Relaxed structures from a DFT study of an O vacancy holding one H in amorphous In-Ga oxide (In:Ga = 2:1)

They can include metastable forms and reference structures, such as a clean host or a free molecule. Learned potentials proposed many of the starting structures, and made any amorphous part.

A periodic cell (Ga24HIn48O107, charge +1), relaxed in HSE06:
180
Lattice="13.2815 0 0 0 13.2815 0 0 0 13.2815" pbc="T T T"
O 8.326 4.781 0.108
In 9.787 6.233 0.149
Ga 7.001 12.031 0.12
O 0.654 13.071 0.087
In 8.653 1.467 0.223
O 5.523 3.82 0.164
In 3.525 8.958 0.243
O 12.487 8.993 0.155
O 8.791 12.67 0.279
O 3.233 0.727 0.358
Ga 1.792 1.878 0.392
In 0.099 11 0.39
In 3.468 12.055 0.37
In 4.988 1.84 0.538
O 6.946 7.671 0.548
In 12.055 0.799 0.622
In 3.127 5.093 0.574
Ga 12.74 4.253 0.716
O 4.412 6.724 0.695
O 0.063 2.472 0.805
O 2.152 10.571 0.951
O 5.382 12.086 1.092
Ga 7.002 4.237 1.249
O 2.891 3.129 1.283
In 8.45 8.87 1.27
O 10.442 1.792 1.355
O 7.565 10.761 1.613
O 11.703 12.25 1.599
O 7.628 2.535 1.711
O 12.972 6.843 1.741
O 4.632 9.23 1.936
O 9.95 6.947 2.137
In 11.808 8.688 2.109
In 9.53 11.798 2.065
H 0.536 6.727 2.193
O 10.063 9.772 2.203
O 11.925 4.356 2.343
In 5.635 7.353 2.346
O 2.508 5.415 2.531
O 13.237 10.268 2.52
O 5.094 1.464 2.577
O 6.772 5.501 2.552
In 5.698 10.849 2.758
In 2.122 9.64 2.92
In 10.676 2.856 3.087
O 8.811 0.108 3.211
In 7.04 1.195 3.233
Ga 2.757 3.518 3.164
O 7.329 8.244 3.301
Ga 12.367 11.762 3.32
O 2.313 1.486 3.393
In 11.439 5.962 3.524
Ga 2.67 6.998 3.48
O 3.585 11.45 3.569
In 3.915 0.214 3.738
In 8.364 6.396 3.663
O 9.652 4.721 3.906
O 12.277 1.822 4.023
O 4.455 6.979 4.035
O 6.176 12.655 3.978
O 11.844 7.987 4.101
O 10.685 11.526 4.121
O 1.242 3.608 4.241
O 4.244 3.837 4.27
O 0.376 12.56 4.29
Ga 0.811 1.697 4.387
O 5.817 10.114 4.745
O 6.914 2.51 4.833
O 1.414 6.662 4.841
O 9.905 2.207 4.978
In 10.6 9.512 5.046
O 1.874 9.774 5.01
In 9.688 13.275 5.042
Ga 7.348 8.938 5.107
O 9.073 7.87 5.249
Ga 5.134 2.594 5.313
In 5.153 5.514 5.325
Ga 0.885 4.957 5.395
O 12.331 5.33 5.352
O 7.278 5.556 5.442
In 8.496 3.744 5.476
O 8.213 10.599 5.512
Ga 6.715 11.797 5.497
O 4.433 0.96 5.64
O 12.651 10.102 5.64
In 3.746 10.688 5.606
Ga 0.783 11.275 5.562
In 0.299 8.246 5.696
Ga 11.809 1.934 5.857
O 0.44 1.608 6.204
O 11.189 0.281 6.384
O 2.2 12.024 6.503
O 8.13 12.889 6.488
O 5.073 3.684 6.819
O 3.817 6.059 6.825
O 6.818 8.239 6.775
O 5.347 11.715 6.82
Ga 11.492 5.743 6.942
O 4.077 9.196 6.948
O 9.749 5.126 6.959
O 11.907 7.6 7.025
O 10.301 10.036 7.036
O 1.337 4.451 7.094
In 8.324 6.779 7.135
O 11.628 3.254 7.183
Ga 8.861 11.13 7.298
Ga 3.236 7.677 7.441
O 8.315 2.863 7.487
O 1.419 7.907 7.508
In 1.205 0.275 7.624
In 4.663 0.226 7.664
In 3.271 4.318 7.927
In 5.829 9.719 7.937
Ga 9.99 3.436 8.092
O 2.947 1.236 8.155
Ga 10.931 8.796 8.177
O 13.139 11.976 8.151
In 8.306 0.761 8.333
In 6.473 3.57 8.438
In 11.497 13.235 8.39
O 6.202 1.377 8.495
In 0.093 3.369 8.46
O 7.215 5.59 8.481
O 7.588 10.639 8.512
O 12.298 5.512 8.622
O 9.691 12.23 8.637
O 9.594 7.638 8.687
O 10.211 1.591 8.92
O 13.103 1.312 8.998
In 0.085 7.296 8.976
O 4.025 7.52 9.145
O 12.377 9.18 9.296
O 2.056 3.388 9.429
O 4.762 4.508 9.424
In 5.741 6.493 9.544
O 4.965 10.349 9.694
O 10.026 4.026 9.826
In 0.4 10.866 9.777
O 2.232 9.982 10.019
O 4.34 13.017 9.957
In 2.902 1.432 10.235
O 7.854 0.063 10.265
O 1.427 6.431 10.294
O 6.811 8.289 10.286
In 8.441 11.4 10.297
Ga 3.519 11.357 10.376
O 9.778 9.845 10.507
O 1.661 12.701 10.47
O 6.793 3.18 10.569
O 12.701 3.758 10.609
In 11.367 5.446 10.643
In 8.798 7.976 10.641
In 6.108 0.998 10.741
In 11.074 2.273 10.738
In 2.77 8.018 10.674
In 1.467 4.407 11.138
O 12.201 7.322 11.147
Ga 5.8 9.688 11.166
In 8.37 4.228 11.34
O 9.392 6.085 11.27
O 4.489 2.178 11.405
Ga 5.056 4.015 11.352
Ga 0.488 0.351 11.543
O 6.143 5.677 11.46
In 11.407 9.282 11.632
O 12.715 10.956 11.634
O 11.978 0.73 11.758
O 1.521 1.96 11.782
O 9.422 2.498 11.947
O 3.396 4.787 11.854
O 4.724 8.313 11.879
O 7.043 10.862 11.889
O 3.975 10.81 12.116
O 1.979 7.998 12.601
Ga 5.75 6.933 12.69
O 6.56 0.696 12.845
O 9.623 8.298 12.789
O 11.574 5.243 12.9
In 0.139 7.073 12.852
O 0.951 5.094 13.149

A periodic cell (Ga24HIn48O107, charge +1), relaxed in r2SCAN:
180
Lattice="13.2815 0 0 0 13.2815 0 0 0 13.2815" pbc="T T T"
O 10.074 8.429 0.068
O 12.725 9.176 0.059
Ga 7.056 12.024 0.146
O 3.246 0.482 0.199
In 8.633 1.489 0.236
Ga 1.763 1.606 0.213
O 5.483 3.851 0.206
O 8.349 4.927 0.173
In 10.059 6.228 0.218
In 0.134 11.106 0.203
O 8.825 12.667 0.297
In 12.023 0.792 0.437
In 3.62 11.8 0.432
In 4.887 1.785 0.481
In 3.354 4.842 0.529
Ga 12.705 4.166 0.583
O 6.959 7.689 0.562
O 0.098 2.386 0.664
O 4.383 6.675 0.679
O 2.926 2.842 1.143
O 12.206 6.714 1.196
In 2.851 8.431 1.247
O 2.071 10.668 1.162
O 5.485 12.078 1.192
O 10.466 1.816 1.269
Ga 7.008 4.293 1.254
In 8.493 8.74 1.481
O 11.679 12.302 1.535
O 7.661 10.708 1.641
O 7.676 2.61 1.726
In 11.711 8.667 1.834
O 4.672 9.261 1.857
In 9.524 11.781 2.11
O 9.688 6.875 2.234
O 12.023 4.235 2.29
In 5.615 7.36 2.312
O 2.635 5.04 2.44
O 5.119 1.5 2.541
O 13.066 10.335 2.509
O 6.641 5.457 2.634
O 10.06 9.727 2.631
In 5.798 10.736 2.787
In 10.749 2.779 3.065
Ga 2.817 3.252 3.09
O 8.859 0.173 3.184
In 7.071 1.203 3.167
Ga 2.579 6.679 3.22
In 11.459 5.934 3.314
O 7.256 8.242 3.346
In 1.684 10.756 3.268
Ga 12.273 11.849 3.286
O 2.35 1.3 3.385
In 8.304 6.292 3.694
O 3.566 11.515 3.745
In 4.09 0.217 3.777
O 9.676 4.611 3.845
O 11.951 7.918 3.889
O 12.334 1.612 4.023
O 4.314 6.958 3.955
O 6.221 12.632 3.975
O 1.291 3.426 4.203
O 10.701 11.667 4.184
O 4.25 3.709 4.273
O 0.48 12.319 4.311
Ga 0.874 1.587 4.424
H 2.941 8.688 4.419
O 1.408 6.469 4.637
O 2.245 9.291 4.744
O 7 2.421 4.848
In 10.574 9.415 4.789
O 5.779 10.106 4.796
O 10.022 2.167 5.013
In 9.665 0.027 5.072
Ga 7.335 8.919 5.129
O 12.319 5.191 5.222
In 5.122 5.482 5.2
O 9.063 7.809 5.215
Ga 5.232 2.568 5.345
Ga 0.864 4.807 5.285
O 7.267 5.467 5.45
In 8.572 3.682 5.452
In 0.297 8.051 5.465
O 12.829 9.974 5.457
O 8.209 10.586 5.479
Ga 6.716 11.781 5.537
O 4.514 0.941 5.691
In 3.792 10.69 5.768
Ga 11.856 1.844 5.865
Ga 0.349 11.449 6.077
O 0.485 1.423 6.249
O 11.212 0.214 6.444
O 8.16 12.865 6.529
O 2.124 11.841 6.57
O 11.877 7.534 6.717
O 6.793 8.147 6.73
O 5.168 3.688 6.806
Ga 11.519 5.696 6.809
O 3.871 6.033 6.789
O 10.426 10.066 6.818
O 9.787 5.042 6.902
O 5.373 11.736 6.863
O 1.353 4.382 7.003
In 8.308 6.689 7.04
O 4.118 9.147 7.042
O 11.698 3.166 7.211
Ga 8.959 11.098 7.244
O 1.4 7.799 7.322
Ga 3.223 7.626 7.436
O 8.372 2.825 7.474
In 4.775 0.263 7.72
In 1.377 0.242 7.786
In 3.315 4.253 7.826
Ga 11.018 8.723 7.881
O 13.1 11.916 7.879
O 3.05 1.424 8.067
Ga 10.027 3.435 8.101
In 5.918 9.53 8.104
In 8.369 0.747 8.362
In 6.563 3.6 8.442
In 0.122 3.384 8.452
O 12.314 5.569 8.524
O 9.672 7.605 8.451
O 7.689 10.578 8.45
In 11.502 13.277 8.473
O 6.292 1.426 8.553
O 7.295 5.609 8.567
O 9.77 12.154 8.67
In 0.204 7.276 8.93
O 10.247 1.639 8.988
O 12.393 9.089 9.07
O 13.208 1.173 9.154
O 3.828 7.385 9.182
O 2.068 3.477 9.397
O 4.779 4.455 9.386
In 5.64 6.471 9.496
O 4.911 10.506 9.621
In 0.32 10.755 9.643
O 9.952 4.147 9.808
O 6.674 8.312 9.836
O 2.185 9.958 9.93
O 4.331 13.149 9.878
O 1.617 12.623 10.094
In 3.052 1.619 10.177
In 8.629 7.89 10.219
Ga 3.365 11.496 10.206
O 7.894 0.017 10.275
In 8.409 11.327 10.291
O 12.708 3.775 10.471
O 1.351 6.556 10.484
O 6.809 3.257 10.606
In 11.351 5.52 10.568
O 9.593 9.68 10.663
In 6.212 1.06 10.785
In 2.852 8.141 10.844
In 10.957 2.473 10.87
Ga 0.391 0.494 11.088
In 1.453 4.471 11.13
O 12.116 7.349 11.206
Ga 5.118 4.066 11.33
O 9.39 6.313 11.322
Ga 5.472 10.014 11.304
In 8.318 4.432 11.415
O 12.541 11.007 11.414
O 4.559 2.218 11.477
O 6.153 5.766 11.466
O 11.888 0.781 11.59
O 1.548 1.919 11.607
In 11.302 9.263 11.732
O 3.424 4.792 11.778
O 4.767 8.394 11.798
O 9.195 2.532 11.884
O 6.973 10.912 11.898
O 3.94 11.007 11.907
O 11.343 4.706 12.661
Ga 5.702 7.085 12.683
O 1.978 8.139 12.705
In 0.205 7.096 12.807
O 6.573 0.693 12.881
O 0.616 13.111 13.048
O 0.911 5.063 13.105

A periodic cell (Ga24HIn48O107, charge +1), relaxed in HSE06:
180
Lattice="13.2815 0 0 0 13.2815 0 0 0 13.2815" pbc="T T T"
O 8.35 4.917 0.149
O 10.061 8.41 0.071
O 12.702 9.181 0.076
Ga 7.053 12.033 0.14
O 3.242 0.502 0.236
Ga 1.775 1.636 0.205
O 5.485 3.839 0.207
In 10.038 6.235 0.213
In 0.131 11.091 0.199
In 8.66 1.49 0.251
O 8.81 12.681 0.323
In 3.6 11.824 0.419
In 12.036 0.783 0.451
In 4.9 1.781 0.483
In 3.395 4.837 0.535
O 0.1 2.386 0.644
Ga 12.702 4.169 0.573
O 6.959 7.702 0.557
O 4.395 6.677 0.674
O 2.934 2.855 1.151
Ga 7.018 4.286 1.24
O 12.228 6.738 1.244
In 2.865 8.429 1.239
O 2.076 10.676 1.159
O 5.472 12.046 1.163
O 10.485 1.798 1.304
In 8.489 8.742 1.484
O 7.663 10.707 1.645
O 11.668 12.302 1.554
O 7.667 2.596 1.709
In 11.708 8.672 1.852
O 4.676 9.247 1.873
In 9.514 11.785 2.12
O 9.685 6.861 2.229
O 12.027 4.246 2.283
In 5.624 7.355 2.308
O 2.646 5.049 2.427
O 5.132 1.475 2.531
O 13.075 10.324 2.505
O 6.671 5.467 2.602
O 10.058 9.728 2.626
In 5.793 10.74 2.774
In 10.781 2.792 3.077
Ga 2.838 3.275 3.1
O 8.838 0.154 3.205
In 7.073 1.208 3.174
Ga 2.591 6.683 3.219
In 11.463 5.939 3.308
O 7.257 8.231 3.345
In 1.688 10.78 3.257
Ga 12.262 11.814 3.291
O 2.369 1.339 3.43
In 8.309 6.29 3.69
In 4.095 0.234 3.795
O 3.551 11.547 3.761
O 9.688 4.616 3.855
O 4.332 6.932 3.945
O 11.924 7.919 3.905
O 6.215 12.636 3.969
O 12.371 1.681 4.053
O 1.339 3.472 4.244
O 10.688 11.658 4.188
O 4.29 3.725 4.261
O 0.463 12.285 4.312
H 2.921 8.72 4.38
Ga 0.902 1.654 4.466
O 1.404 6.494 4.629
O 2.241 9.321 4.724
O 7.008 2.435 4.841
In 10.551 9.404 4.786
O 5.771 10.114 4.777
O 10.027 2.166 5.002
In 9.669 0.03 5.072
Ga 7.317 8.919 5.124
O 12.325 5.202 5.228
In 5.124 5.49 5.216
O 9.049 7.805 5.211
Ga 5.246 2.587 5.35
Ga 0.87 4.844 5.312
In 8.584 3.682 5.449
O 7.266 5.461 5.435
In 0.29 8.06 5.459
O 12.813 9.961 5.478
O 8.183 10.582 5.49
Ga 6.701 11.78 5.527
O 4.528 0.966 5.695
In 3.789 10.699 5.77
Ga 11.863 1.853 5.877
Ga 0.351 11.432 6.077
O 0.492 1.428 6.273
O 11.214 0.223 6.432
O 8.173 12.863 6.526
O 2.113 11.831 6.58
O 11.899 7.515 6.733
O 6.787 8.148 6.723
O 5.152 3.691 6.817
Ga 11.517 5.683 6.817
O 3.868 6.039 6.791
O 10.401 10.041 6.809
O 5.355 11.768 6.841
O 9.784 5.037 6.906
O 1.348 4.4 7.03
In 8.294 6.689 7.029
O 4.13 9.16 7.039
O 11.7 3.168 7.226
Ga 8.945 11.088 7.24
O 1.416 7.804 7.301
Ga 3.237 7.641 7.439
O 8.37 2.824 7.473
In 4.764 0.277 7.72
In 1.359 0.221 7.801
In 3.311 4.278 7.839
Ga 11.019 8.71 7.867
O 13.089 11.899 7.88
O 3.025 1.397 8.08
Ga 10.022 3.432 8.102
In 5.919 9.505 8.125
In 8.359 0.74 8.349
In 6.556 3.597 8.439
O 9.653 7.615 8.428
O 7.674 10.578 8.448
In 11.492 13.259 8.449
In 0.126 3.369 8.464
O 7.268 5.597 8.526
O 12.301 5.572 8.541
O 6.287 1.429 8.553
O 9.77 12.137 8.662
In 0.209 7.263 8.879
O 10.238 1.618 8.972
O 12.396 9.061 9.059
O 13.184 1.156 9.151
O 3.853 7.399 9.181
O 2.068 3.484 9.405
O 4.778 4.452 9.389
In 5.647 6.459 9.498
O 4.907 10.499 9.625
In 0.309 10.729 9.643
O 9.98 4.122 9.817
O 6.695 8.276 9.81
O 2.177 9.95 9.928
O 4.31 13.147 9.864
O 1.584 12.588 10.084
O 7.877 -0.001 10.244
In 3.061 1.631 10.173
In 8.641 7.881 10.206
Ga 3.351 11.495 10.188
In 8.402 11.315 10.276
O 1.371 6.572 10.42
O 12.715 3.769 10.477
O 6.827 3.272 10.603
In 11.367 5.507 10.591
O 9.576 9.67 10.689
In 6.225 1.065 10.782
In 10.972 2.432 10.837
In 2.849 8.146 10.835
Ga 0.396 0.463 11.1
In 1.459 4.527 11.109
Ga 5.122 4.069 11.329
O 9.387 6.297 11.296
O 12.117 7.333 11.25
Ga 5.447 10.053 11.322
In 8.36 4.396 11.412
O 12.538 10.962 11.41
O 4.578 2.214 11.457
O 6.115 5.778 11.467
O 11.902 0.778 11.61
O 1.565 1.867 11.597
In 11.291 9.242 11.743
O 3.414 4.756 11.795
O 4.765 8.421 11.795
O 9.239 2.511 11.898
O 6.965 10.931 11.889
O 3.918 11.04 11.899
O 11.332 4.739 12.681
Ga 5.7 7.11 12.676
O 1.979 8.115 12.703
O 6.572 0.695 12.87
In 0.192 7.111 12.853
O 0.881 5.078 13.074
O 0.604 13.08 13.055

A periodic cell (Ga24HIn48O107, charge +1), relaxed in r2SCAN:
180
Lattice="13.2815 0 0 0 13.2815 0 0 0 13.2815" pbc="T T T"
O 3.249 0.707 0.088
O 10.057 8.46 0.105
O 12.731 9.173 0.096
Ga 7.012 11.989 0.149
In 8.61 1.472 0.246
Ga 1.732 1.762 0.245
O 5.491 3.944 0.176
O 8.302 5.008 0.168
In 10.036 6.265 0.248
In 0.071 11.141 0.22
In 3.517 8.977 0.345
In 3.527 12.072 0.315
O 8.785 12.651 0.303
In 12.021 0.813 0.507
In 4.919 1.926 0.48
In 3.194 5.013 0.547
Ga 12.68 4.208 0.636
O 6.861 7.8 0.605
O 0.061 2.441 0.727
O 4.382 6.74 0.698
O 2.118 10.7 1.004
O 5.393 11.968 1.11
O 2.902 2.98 1.176
O 10.432 1.801 1.323
Ga 7.003 4.326 1.264
O 12.21 6.757 1.338
In 8.453 8.754 1.531
O 11.68 12.283 1.543
O 7.625 2.624 1.706
O 7.597 10.725 1.666
In 11.654 8.718 1.883
O 4.457 9.193 2.121
In 9.499 11.81 2.129
O 9.655 6.908 2.249
O 12.004 4.271 2.335
In 5.535 7.33 2.397
O 5.112 1.426 2.489
O 2.778 5.165 2.542
O 13.083 10.311 2.486
O 6.64 5.473 2.651
O 9.993 9.776 2.657
In 5.72 10.766 2.79
In 10.745 2.81 3.095
Ga 2.87 3.31 3.121
In 1.793 10.677 3.088
O 8.834 0.188 3.214
In 7.054 1.226 3.178
Ga 12.314 11.833 3.303
O 2.369 1.37 3.404
In 11.495 5.982 3.376
O 7.213 8.231 3.374
O 3.63 11.532 3.638
In 8.303 6.304 3.719
In 4.066 0.244 3.819
O 9.672 4.635 3.877
O 12.333 1.625 4.031
Ga 2.809 6.234 3.996
O 11.809 8.002 3.959
O 6.207 12.649 3.981
O 1.282 3.505 4.173
O 4.395 3.633 4.239
O 4.47 6.977 4.189
O 10.711 11.711 4.172
O 0.588 12.284 4.19
Ga 0.87 1.679 4.411
O 1.052 6.626 4.361
In 10.486 9.515 4.843
O 5.773 10.112 4.793
O 7.033 2.393 4.902
O 1.882 9.718 4.925
O 10.03 2.18 5.032
In 9.667 0.043 5.098
O 9.019 7.814 5.25
Ga 7.302 8.913 5.158
Ga 0.872 4.891 5.301
O 12.292 5.141 5.257
H 2.819 5.208 5.259
Ga 5.264 2.503 5.41
In 5.224 5.393 5.367
In 0.239 8.214 5.412
In 8.601 3.683 5.497
O 7.319 5.455 5.507
O 8.195 10.586 5.493
Ga 6.71 11.797 5.533
O 12.596 10.059 5.631
In 3.763 10.614 5.642
O 4.52 0.894 5.75
Ga 0.693 11.205 5.812
Ga 11.86 1.861 5.886
O 0.494 1.516 6.248
O 11.189 0.256 6.486
O 2.222 11.922 6.569
O 8.15 12.864 6.553
Ga 11.516 5.655 6.84
O 11.955 7.503 6.835
O 6.801 8.197 6.814
O 5.147 3.649 6.852
O 9.776 5.038 6.945
O 10.303 10.01 6.907
O 5.381 11.679 6.876
O 4.102 9.187 7.022
O 1.32 4.475 7.059
O 4.163 6.085 7.068
In 8.333 6.718 7.072
O 11.687 3.169 7.245
O 1.474 7.735 7.2
Ga 8.902 11.114 7.301
Ga 3.28 7.655 7.446
O 8.363 2.824 7.533
In 1.31 0.214 7.719
In 4.744 0.165 7.79
In 3.29 4.298 7.884
Ga 11.023 8.725 7.938
O 13.147 11.911 7.991
O 3.025 1.28 8.15
In 5.865 9.661 8.055
Ga 10.03 3.426 8.153
In 8.37 0.749 8.405
In 0.12 3.363 8.48
In 6.553 3.583 8.497
O 9.67 7.6 8.512
O 7.644 10.622 8.534
In 11.53 13.235 8.49
O 6.262 1.385 8.578
O 12.274 5.511 8.564
O 7.3 5.632 8.588
In 0.191 7.226 8.737
O 9.751 12.173 8.701
O 10.268 1.624 9.024
O 12.408 9.04 9.136
O 13.233 1.172 9.2
O 3.91 7.561 9.209
O 2.078 3.428 9.402
O 4.775 4.482 9.422
In 5.629 6.493 9.427
O 4.855 10.48 9.669
In 0.292 10.77 9.694
O 9.959 4.149 9.855
O 6.635 8.407 10.029
O 2.134 9.933 10.024
O 4.356 13.084 10.04
In 3.006 1.523 10.241
O 7.919 0.061 10.344
O 1.352 6.462 10.271
In 8.622 7.924 10.266
O 1.668 12.625 10.324
Ga 3.352 11.423 10.359
In 8.45 11.372 10.352
O 12.703 3.772 10.522
O 6.817 3.257 10.627
In 11.371 5.534 10.606
O 9.618 9.7 10.681
In 6.18 1.049 10.81
In 2.707 8.024 10.762
In 10.959 2.455 10.894
In 1.438 4.448 11.131
Ga 0.387 0.512 11.158
Ga 5.643 9.799 11.168
Ga 5.089 4.098 11.344
O 9.395 6.338 11.342
O 12.143 7.321 11.332
In 8.326 4.443 11.423
O 6.164 5.785 11.418
O 4.541 2.265 11.46
O 12.503 11.023 11.467
O 1.495 2.012 11.644
O 11.889 0.785 11.662
O 3.394 4.865 11.798
In 11.318 9.24 11.753
O 4.713 8.357 11.917
O 6.967 10.884 11.887
O 9.224 2.571 11.954
O 3.892 10.778 12.074
O 11.344 4.773 12.724
Ga 5.755 6.986 12.715
O 2.021 7.961 12.71
O 6.536 0.692 12.909
In 0.165 7.124 12.967
O 0.637 13.158 13.145
O 0.913 5.093 13.151

A periodic cell (Ga24HIn48O107, charge +1), relaxed in HSE06:
180
Lattice="13.2815 0 0 0 13.2815 0 0 0 13.2815" pbc="T T T"
O 10.045 8.431 0.112
O 12.71 9.172 0.1
Ga 7.008 11.991 0.136
O 3.243 0.714 0.174
O 5.512 3.906 0.164
O 8.314 4.981 0.15
In 10.014 6.26 0.244
In 0.061 11.131 0.211
In 8.632 1.47 0.258
Ga 1.747 1.798 0.25
In 3.515 8.98 0.336
In 3.528 12.077 0.28
O 8.768 12.662 0.329
In 12.033 0.813 0.514
In 4.937 1.91 0.486
Ga 12.684 4.222 0.638
In 3.18 5.019 0.552
O 6.872 7.785 0.605
O 0.063 2.448 0.715
O 4.385 6.729 0.7
O 2.128 10.707 0.982
O 5.387 11.953 1.084
O 2.906 3.003 1.193
Ga 7.014 4.309 1.251
O 10.448 1.779 1.356
O 12.255 6.774 1.373
In 8.45 8.751 1.535
O 11.666 12.28 1.535
O 7.632 2.604 1.701
O 7.594 10.716 1.663
In 11.657 8.71 1.889
O 4.474 9.192 2.094
In 9.485 11.806 2.133
O 9.665 6.888 2.249
O 11.995 4.282 2.331
In 5.545 7.326 2.388
O 5.133 1.417 2.49
O 2.758 5.18 2.54
O 13.094 10.3 2.46
O 6.669 5.479 2.616
O 9.997 9.774 2.645
In 5.712 10.777 2.774
In 1.807 10.687 3.047
In 10.765 2.818 3.107
Ga 2.878 3.334 3.137
O 8.817 0.155 3.241
In 7.065 1.228 3.192
Ga 12.307 11.804 3.272
In 11.492 5.986 3.376
O 7.217 8.219 3.368
O 2.385 1.407 3.453
O 3.623 11.555 3.638
In 8.304 6.296 3.714
In 4.071 0.26 3.818
O 9.676 4.635 3.889
Ga 2.821 6.229 4.003
O 11.804 8.003 3.966
O 6.202 12.651 3.975
O 12.353 1.676 4.06
O 0.59 12.26 4.132
O 1.298 3.54 4.2
O 4.413 3.657 4.236
O 4.486 6.959 4.17
O 10.72 11.699 4.169
Ga 0.885 1.73 4.446
O 1.081 6.639 4.414
In 10.487 9.503 4.837
O 5.764 10.119 4.768
O 7.033 2.41 4.897
O 1.894 9.722 4.875
O 10.028 2.176 5.025
In 9.686 0.037 5.099
Ga 7.294 8.915 5.146
O 9.005 7.815 5.243
Ga 0.868 4.913 5.33
H 2.847 5.2 5.265
O 12.293 5.169 5.268
Ga 5.268 2.526 5.408
In 5.221 5.409 5.39
In 0.233 8.211 5.429
In 8.605 3.684 5.498
O 7.314 5.454 5.495
O 8.174 10.586 5.497
Ga 6.704 11.799 5.52
O 12.615 10.054 5.64
In 3.763 10.617 5.627
O 4.536 0.913 5.742
Ga 0.731 11.176 5.719
Ga 11.86 1.866 5.902
O 0.493 1.509 6.266
O 11.188 0.265 6.492
O 8.164 12.863 6.545
O 2.186 11.903 6.561
O 11.949 7.504 6.835
O 6.79 8.208 6.801
O 5.132 3.661 6.859
Ga 11.507 5.661 6.852
O 10.298 10.007 6.886
O 5.37 11.695 6.858
O 9.769 5.042 6.953
O 4.096 9.199 7.013
O 1.317 4.479 7.08
O 4.133 6.098 7.063
In 8.313 6.725 7.061
O 1.469 7.756 7.222
O 11.687 3.174 7.261
Ga 8.898 11.11 7.291
O 8.359 2.832 7.538
Ga 3.276 7.673 7.462
In 1.276 0.182 7.727
In 4.741 0.181 7.776
In 3.287 4.329 7.899
Ga 11.018 8.727 7.927
In 5.859 9.672 8.036
O 13.113 11.929 8.089
O 2.995 1.221 8.158
Ga 10.025 3.431 8.155
In 8.359 0.749 8.389
In 0.128 3.342 8.49
In 6.543 3.592 8.497
O 9.636 7.63 8.489
O 7.639 10.61 8.52
In 11.511 13.236 8.495
O 6.256 1.393 8.567
O 12.257 5.534 8.579
O 7.264 5.641 8.557
In 0.184 7.227 8.739
O 9.74 12.164 8.694
O 10.253 1.615 9.019
O 12.397 9.025 9.132
O 13.225 1.188 9.202
O 3.916 7.558 9.219
O 2.087 3.427 9.403
O 4.775 4.489 9.429
In 5.632 6.493 9.458
O 4.854 10.458 9.662
In 0.276 10.749 9.72
O 9.981 4.13 9.867
O 2.126 9.94 10.019
O 4.362 13.075 10.023
O 6.649 8.393 10.051
In 3.005 1.509 10.23
O 7.893 0.04 10.304
O 1.362 6.477 10.259
In 8.632 7.918 10.262
Ga 3.356 11.422 10.346
In 8.441 11.36 10.327
O 1.676 12.628 10.351
O 12.714 3.78 10.524
O 6.828 3.265 10.62
In 11.381 5.527 10.625
O 9.6 9.693 10.712
In 6.179 1.04 10.798
In 2.701 8.044 10.754
In 10.974 2.432 10.87
In 1.447 4.47 11.116
Ga 0.402 0.506 11.179
Ga 5.655 9.79 11.156
O 9.388 6.32 11.322
O 4.547 2.243 11.438
Ga 5.091 4.083 11.353
In 8.354 4.406 11.423
O 6.136 5.782 11.43
O 12.142 7.316 11.35
O 12.49 10.989 11.478
O 11.906 0.796 11.674
O 1.519 1.993 11.65
O 3.387 4.824 11.818
In 11.3 9.222 11.769
O 4.715 8.369 11.928
O 6.966 10.892 11.87
O 9.261 2.551 11.965
O 3.885 10.784 12.058
O 11.347 4.805 12.741
Ga 5.75 6.991 12.72
O 2.019 7.976 12.699
O 6.536 0.688 12.891
In 0.164 7.138 12.982
O 0.908 5.106 13.137
O 0.62 13.138 13.149
